Relaxed structures from a DFT study of the reaction Al(CH3)3(g) → Al(CH3)2* + CH3* (dissociative adsorption) at two bonded surface atoms (bare Ge and bare Ge) on otherwise H-covered Ge(110)

They can include metastable forms and reference structures, such as a clean host or a free molecule. Learned potentials proposed many of the starting structures, and made any amorphous part.

A slab (AlC3Ge60H31), relaxed in r2SCAN+rVV10 with the first 24 atoms held:
95
Lattice="12.0007 0 0 0 11.3144 0 0 0 27.5" pbc="T T F"
H 0 0.889 6
H 4 0.889 6
H 8.001 0.889 6
H 2 3.354 6
H 6 3.354 6
H 10.001 3.354 6
H 0 6.546 6
H 4 6.546 6
H 8.001 6.546 6
H 2 9.011 6
H 6 9.011 6
H 10.001 9.011 6
Ge 0 0 7.257
Ge 4 0 7.257
Ge 8.001 0 7.257
Ge 2 4.243 7.257
Ge 6 4.243 7.257
Ge 10.001 4.243 7.257
Ge 0 5.657 7.257
Ge 4 5.657 7.257
Ge 8.001 5.657 7.257
Ge 2 9.9 7.257
Ge 6 9.9 7.257
Ge 10.001 9.9 7.257
Ge 4.007 1.415 9.236
Ge 7.995 1.413 9.241
Ge 11.996 1.416 9.236
Ge 2 2.818 9.231
Ge 6 2.834 9.237
Ge 9.997 2.828 9.238
Ge 0.001 7.078 9.23
Ge 4.002 7.073 9.243
Ge 8.001 7.074 9.235
Ge 2.004 8.486 9.235
Ge 6.002 8.485 9.238
Ge 9.999 8.488 9.238
Ge 0.005 0.004 11.228
Ge 4.009 0.001 11.227
Ge 7.995 0.004 11.242
Ge 6.002 4.245 11.23
Ge 9.994 4.248 11.225
Ge 2.007 4.264 11.209
Ge 7.997 5.668 11.23
Ge 11.995 5.663 11.222
Ge 2.007 9.905 11.22
Ge 5.997 9.885 11.239
Ge 10 9.908 11.228
Ge 4.009 5.672 11.255
Ge 4.037 1.411 13.221
Ge 7.992 1.423 13.235
Ge 11.985 1.418 13.224
Ge 2.016 2.794 13.207
Ge 9.998 2.838 13.219
Ge 6.008 2.863 13.239
Ge 7.997 7.067 13.233
Ge 11.998 7.111 13.188
Ge 2.009 8.501 13.216
Ge 5.99 8.474 13.245
Ge 9.979 8.503 13.225
Ge 3.973 7.04 13.293
Ge 2.158 4.566 14.851
Ge 5.95 4.31 15.199
Ge 10.01 4.267 15.188
Ge 7.998 5.638 15.205
Ge 0.017 5.653 15.168
Ge 1.994 9.925 15.187
Ge 5.995 9.911 15.214
Ge 9.997 9.926 15.202
Ge 3.997 11.302 15.199
Ge 7.992 11.303 15.207
Ge 11.999 11.309 15.196
Ge 4.07 5.884 15.537
H 0.004 0.908 16.436
H 3.987 0.906 16.436
H 6.031 3.37 16.419
H 10.051 3.381 16.446
H 0.099 6.562 16.407
H 8.038 6.56 16.436
H 1.983 9.019 16.424
H 10.007 9.022 16.448
H 7.993 0.885 16.459
H 5.992 9.018 16.468
H 3.531 3.556 17.772
H 1.964 4.377 17.904
Al 3.866 6.121 18.238
C 2.983 4.339 18.307
H 6.363 5.332 18.318
H 6.281 7.095 18.281
H 1.753 7.648 18.343
H 3.215 8.633 18.457
C 5.791 6.197 18.668
C 2.771 7.675 18.744
H 2.891 3.997 19.346
H 5.904 6.227 19.759
H 2.673 7.696 19.837

A slab (AlC3Ge60H31), relaxed in r2SCAN+rVV10 with the first 24 atoms held:
95
Lattice="12.0007 0 0 0 11.3144 0 0 0 27.5" pbc="T T F"
H 0 0.889 6
H 4 0.889 6
H 8.001 0.889 6
H 2 3.354 6
H 6 3.354 6
H 10.001 3.354 6
H 0 6.546 6
H 4 6.546 6
H 8.001 6.546 6
H 2 9.011 6
H 6 9.011 6
H 10.001 9.011 6
Ge 0 0 7.257
Ge 4 0 7.257
Ge 8.001 0 7.257
Ge 2 4.243 7.257
Ge 6 4.243 7.257
Ge 10.001 4.243 7.257
Ge 0 5.657 7.257
Ge 4 5.657 7.257
Ge 8.001 5.657 7.257
Ge 2 9.9 7.257
Ge 6 9.9 7.257
Ge 10.001 9.9 7.257
Ge 4.006 1.413 9.238
Ge 7.993 1.411 9.24
Ge 11.997 1.414 9.236
Ge 2 2.816 9.23
Ge 5.998 2.833 9.236
Ge 9.996 2.825 9.236
Ge 0.002 7.08 9.227
Ge 4.001 7.072 9.246
Ge 8.001 7.074 9.237
Ge 2.004 8.487 9.236
Ge 6.001 8.485 9.236
Ge 10 8.49 9.24
Ge 0.01 0.009 11.235
Ge 4.007 0.004 11.234
Ge 7.991 0.003 11.241
Ge 5.999 4.243 11.227
Ge 9.996 4.247 11.22
Ge 2.008 4.258 11.208
Ge 7.997 5.663 11.23
Ge 11.998 5.66 11.213
Ge 2.009 9.903 11.225
Ge 5.991 9.881 11.237
Ge 10.001 9.913 11.228
Ge 4.006 5.669 11.259
Ge 4.034 1.405 13.239
Ge 7.993 1.43 13.228
Ge 11.997 1.43 13.23
Ge 2.028 2.817 13.226
Ge 10.001 2.838 13.213
Ge 6.003 2.863 13.236
Ge 7.996 7.064 13.232
Ge 11.992 7.108 13.173
Ge 2.005 8.493 13.22
Ge 5.984 8.462 13.238
Ge 9.976 8.503 13.22
Ge 3.962 7.02 13.311
Ge 2.172 4.597 14.879
Ge 5.961 4.298 15.203
Ge 10.019 4.265 15.181
Ge 8.005 5.631 15.203
Ge 0.014 5.666 15.158
Ge 1.988 9.912 15.196
Ge 6.012 9.901 15.198
Ge 9.998 9.929 15.195
Ge 0.001 11.309 15.194
Ge 4.004 11.278 15.215
Ge 7.996 11.308 15.193
Ge 4.097 5.885 15.595
H 0.005 0.899 16.441
H 6.066 3.336 16.401
H 10.064 3.38 16.439
H 0.046 6.603 16.372
H 8.035 6.55 16.439
H 1.949 8.996 16.43
H 6.057 8.993 16.433
H 10.004 9.03 16.445
H 3.999 0.877 16.455
H 7.989 0.882 16.45
H 3.849 9.176 17.845
H 1.789 5.032 18.21
H 6.311 5.528 18.326
Al 3.911 6.581 18.264
H 1.302 6.729 18.27
H 5.102 4.257 18.528
C 2.053 6.014 18.616
C 4.3 8.491 18.568
H 5.369 8.713 18.61
C 5.333 5.299 18.759
H 3.881 8.761 19.545
H 1.931 5.94 19.705
H 5.456 5.36 19.848

A slab (AlC3Ge60H31), relaxed in r2SCAN+rVV10 with the first 24 atoms held:
95
Lattice="12.0007 0 0 0 11.3144 0 0 0 27.5" pbc="T T F"
H 0 0.889 6
H 4 0.889 6
H 8.001 0.889 6
H 2 3.354 6
H 6 3.354 6
H 10.001 3.354 6
H 0 6.546 6
H 4 6.546 6
H 8.001 6.546 6
H 2 9.011 6
H 6 9.011 6
H 10.001 9.011 6
Ge 0 0 7.257
Ge 4 0 7.257
Ge 8.001 0 7.257
Ge 2 4.243 7.257
Ge 6 4.243 7.257
Ge 10.001 4.243 7.257
Ge 0 5.657 7.257
Ge 4 5.657 7.257
Ge 8.001 5.657 7.257
Ge 2 9.9 7.257
Ge 6 9.9 7.257
Ge 10.001 9.9 7.257
Ge -0.001 1.415 9.238
Ge 3.998 1.415 9.235
Ge 8.003 1.413 9.237
Ge 1.999 2.828 9.243
Ge 6 2.823 9.229
Ge 10.001 2.827 9.235
Ge 0.001 7.067 9.236
Ge 4 7.082 9.231
Ge 8.005 7.072 9.237
Ge 1.995 8.486 9.236
Ge 6.006 8.485 9.236
Ge 10.006 8.487 9.24
Ge 0.004 0.014 11.238
Ge 6.007 4.238 11.221
Ge 10.005 4.233 11.23
Ge 3.994 5.637 11.21
Ge -0.001 5.656 11.228
Ge 8.008 5.653 11.225
Ge 1.993 9.9 11.226
Ge 5.998 9.897 11.227
Ge 10.007 9.896 11.239
Ge 3.995 11.31 11.221
Ge 8.003 11.308 11.226
Ge 1.992 4.229 11.254
Ge 0.011 1.425 13.242
Ge 3.993 1.4 13.216
Ge 8.023 1.398 13.221
Ge 6.005 2.791 13.186
Ge 10.005 2.834 13.233
Ge 11.995 7.04 13.235
Ge 3.988 7.111 13.208
Ge 8.006 7.063 13.22
Ge 1.965 8.491 13.221
Ge 6.02 8.484 13.225
Ge 10.01 8.479 13.234
Ge 2.026 2.857 13.289
Ge 3.845 5.338 14.85
Ge 5.986 4.248 15.164
Ge 10.006 4.264 15.204
Ge 0.053 5.594 15.193
Ge 7.993 5.633 15.189
Ge 2.004 9.914 15.2
Ge 6.004 9.909 15.197
Ge 10.009 9.913 15.206
Ge 0.007 11.304 15.213
Ge 4.008 11.292 15.189
Ge 8.005 11.292 15.2
Ge 1.93 4.016 15.524
H 4.018 0.883 16.427
H 7.997 0.885 16.443
H 5.901 3.34 16.404
H 9.973 3.345 16.437
H 7.951 6.518 16.447
H 11.976 6.534 16.413
H 2.015 8.996 16.437
H 6 8.997 16.438
H 0.009 0.886 16.465
H 10.006 9.016 16.457
H 2.514 6.406 17.62
H 4.088 5.596 17.771
Al 2.201 3.866 18.219
C 3.075 5.658 18.191
H 4.321 2.353 18.268
H 11.693 4.615 18.294
H 11.813 2.857 18.4
H 2.876 1.374 18.536
C 3.334 2.346 18.738
C 0.29 3.795 18.702
H 3.187 6.061 19.204
H 3.507 2.389 19.821
H 0.196 3.854 19.793
